Relaxed point defects in LaRbCO4 (P-6m2)

Each is one defect in a periodic cell, named by the atoms that it adds and removes. Nearby atoms may have rearranged, and its site needn't be the most stable one. Unless it was free, the lattice is the bulk crystal's, which may come from another functional.

One interstitial O atom (C3La3O13Rb3), relaxed in r2SCAN with the lattice free:
22
Lattice="5.3684 0.0177 4.5827 -2.6688 4.658 4.5827 -2.7088 -4.6917 4.5939" pbc="T T T"
O -0.576 -0.458 2.293
O 0.166 0.827 2.292
O 2.688 -0.211 4.472
O -1.565 -2.158 4.589
O 1.575 -2.14 4.554
C -2.674 -1.518 4.589
O -2.683 -0.228 4.646
La 0.014 0.057 4.636
O -1.085 2.535 4.695
Rb 0.067 -2.985 6.868
O 0.002 0.041 6.873
Rb -2.701 1.5 6.893
Rb 2.747 1.597 6.875
La 2.675 -4.615 9.125
O 1.573 -2.137 9.115
O 1.135 2.512 9.086
C 0.026 3.159 9.092
O -2.68 -0.228 9.207
La 0.017 0.046 9.172
O -1.56 -2.155 9.258
C -2.675 -1.519 9.252
O 0.014 0.061 11.471
